Relaxed point defects in GaAl3O6 (R3)

Each is one defect in a periodic cell, named by the atoms that it adds and removes. Nearby atoms may have rearranged, and its site needn't be the most stable one. Unless it was free, the lattice is the bulk crystal's, which may come from another functional.

F in place of one O atom (Al24FGa8O47, charge -1), loosely relaxed in r2SCAN:
80
Lattice="-4.8158 -8.3412 0 -9.6316 0 0 -4.8158 -2.7804 -8.7355" pbc="T T T"
Ga -12.037 -6.954 -8.673
Ga -14.429 -2.781 -8.702
Ga -9.629 -2.796 -8.676
Ga -7.252 -6.924 -8.629
O -8.168 -8.461 -7.964
O -12.87 -5.382 -7.984
O -7.827 -2.831 -8.002
O -15.213 -9.575 -7.899
O -10.4 -9.586 -7.91
O -13.012 -8.396 -7.899
O -15.129 -7.069 -7.895
O -10.29 -7.101 -7.936
O -10.582 -4.259 -7.894
O -5.75 -4.237 -7.919
O -12.696 -2.898 -7.91
O -8.036 -5.351 -7.847
Al -16.841 -9.743 -7.022
Al -12.043 -9.715 -7.027
Al -14.434 -5.582 -7.023
Al -9.69 -5.67 -6.92
Al -7.117 -4.141 -6.664
Al -9.621 -8.407 -6.604
Al -14.456 -8.344 -6.562
Al -12.058 -4.184 -6.601
F -8.787 -3.785 -6.08
O -11.327 -5.694 -5.974
O -8.773 -7.002 -5.911
O -8.713 -9.79 -5.771
O -16.122 -8.441 -5.76
O -11.296 -8.449 -5.771
O -13.714 -6.857 -5.755
O -6.332 -5.556 -5.769
O -13.726 -4.256 -5.77
O -11.273 -2.702 -5.752
O -6.442 -2.677 -5.779
O -13.543 -9.718 -5.735
Al -12.026 -6.953 -4.902
Al -7.264 -6.94 -4.891
Al -4.816 -2.789 -4.884
Al -9.679 -2.756 -4.796
Ga -4.823 -5.57 -4.314
Ga -9.618 -5.45 -4.253
Ga -7.235 -1.387 -4.321
Ga -2.417 -1.385 -4.309
O -5.745 -7.036 -3.553
O -12.82 -8.17 -3.545
O -8.008 -8.179 -3.536
O -10.634 -7.046 -3.526
O -12.711 -5.652 -3.538
O -7.744 -5.716 -3.464
O -5.59 -3.995 -3.538
O -8.199 -2.853 -3.549
O -3.401 -2.824 -3.524
O -5.498 -1.497 -3.542
O -10.303 -1.439 -3.535
O -10.528 -3.804 -3.398
Al -14.434 -8.324 -2.669
Al -9.642 -8.323 -2.667
Al -7.225 -4.183 -2.652
Al -12.083 -4.152 -2.614
Al -12.026 -6.946 -2.223
Al -7.204 -6.946 -2.204
Al -9.674 -2.765 -2.151
Al -4.833 -2.767 -2.215
O -11.137 -8.363 -1.378
O -6.297 -8.353 -1.405
O -13.707 -7.033 -1.406
O -8.902 -7.03 -1.395
O -11.287 -5.453 -1.383
O -6.443 -5.462 -1.356
O -8.729 -4.189 -1.389
O -3.921 -4.169 -1.384
O -6.493 -2.862 -1.403
O -8.864 -1.277 -1.403
O -4.066 -1.282 -1.398
O -11.342 -2.833 -1.298
Al -9.644 -5.563 -0.524
Al -4.804 -5.564 -0.526
Al -7.22 -1.4 -0.526
Al -2.429 -1.35 -0.54

F in place of one O atom (Al24FGa8O47, atomic moments summing to 0.9 μB), loosely relaxed in r2SCAN:
80
Lattice="-4.8158 -8.3412 0 -9.6316 0 0 -4.8158 -2.7804 -8.7355" pbc="T T T"
Ga -12.053 -6.964 -8.698
Ga -7.233 -6.935 -8.664
Ga -9.636 -2.782 -8.679
Ga -4.8 -2.775 -8.695
O -15.224 -9.561 -7.91
O -10.405 -9.576 -7.909
O -13.012 -8.407 -7.909
O -8.181 -8.423 -7.934
O -15.117 -7.059 -7.91
O -10.31 -7.094 -7.937
O -12.825 -5.389 -7.94
O -8.023 -5.361 -7.875
O -10.571 -4.247 -7.891
O -5.754 -4.239 -7.93
O -12.696 -2.893 -7.906
O -7.868 -2.872 -7.934
Al -16.849 -9.73 -7.027
Al -12.04 -9.719 -7.028
Al -9.68 -5.651 -7.031
Al -14.426 -5.572 -7.029
Al -7.121 -4.149 -6.662
Al -9.624 -8.366 -6.59
Al -14.454 -8.337 -6.579
Al -12.04 -4.167 -6.585
O -8.829 -6.875 -5.853
O -11.177 -5.599 -5.85
F -8.826 -4.031 -5.895
O -8.719 -9.759 -5.765
O -13.55 -9.743 -5.757
O -16.126 -8.417 -5.768
O -11.305 -8.431 -5.771
O -13.687 -6.847 -5.77
O -6.318 -5.556 -5.78
O -13.713 -4.25 -5.77
O -11.263 -2.676 -5.764
O -6.454 -2.681 -5.775
Al -12.033 -6.944 -4.905
Al -7.244 -6.928 -4.905
Al -4.816 -2.784 -4.889
Al -9.682 -2.694 -4.809
Ga -7.249 -9.709 -4.314
Ga -4.818 -5.563 -4.314
Ga -7.226 -1.377 -4.314
Ga -9.668 -5.584 -4.119
O -5.761 -7.024 -3.554
O -8.203 -2.842 -3.558
O -12.842 -8.175 -3.547
O -8.019 -8.158 -3.545
O -10.657 -7.103 -3.514
O -12.702 -5.661 -3.546
O -7.775 -5.679 -3.515
O -5.587 -3.994 -3.543
O -10.482 -3.861 -3.495
O -3.388 -2.827 -3.535
O -5.492 -1.507 -3.541
O -10.32 -1.448 -3.53
Al -14.45 -8.324 -2.66
Al -7.218 -4.165 -2.664
Al -9.639 -8.357 -2.648
Al -12.068 -4.154 -2.643
Al -12.045 -6.963 -2.212
Al -7.211 -6.941 -2.217
Al -9.657 -2.767 -2.178
Al -4.825 -2.78 -2.216
O -11.137 -8.37 -1.37
O -6.314 -8.348 -1.4
O -13.712 -7.032 -1.398
O -8.901 -7.031 -1.402
O -11.278 -5.457 -1.406
O -6.453 -5.458 -1.378
O -8.732 -4.188 -1.403
O -3.915 -4.177 -1.388
O -6.494 -2.862 -1.401
O -11.328 -2.848 -1.352
O -8.87 -1.284 -1.396
O -4.06 -1.287 -1.397
Al -9.643 -5.564 -0.528
Al -4.814 -5.565 -0.528
Al -7.226 -1.399 -0.522
Al -2.42 -1.366 -0.547
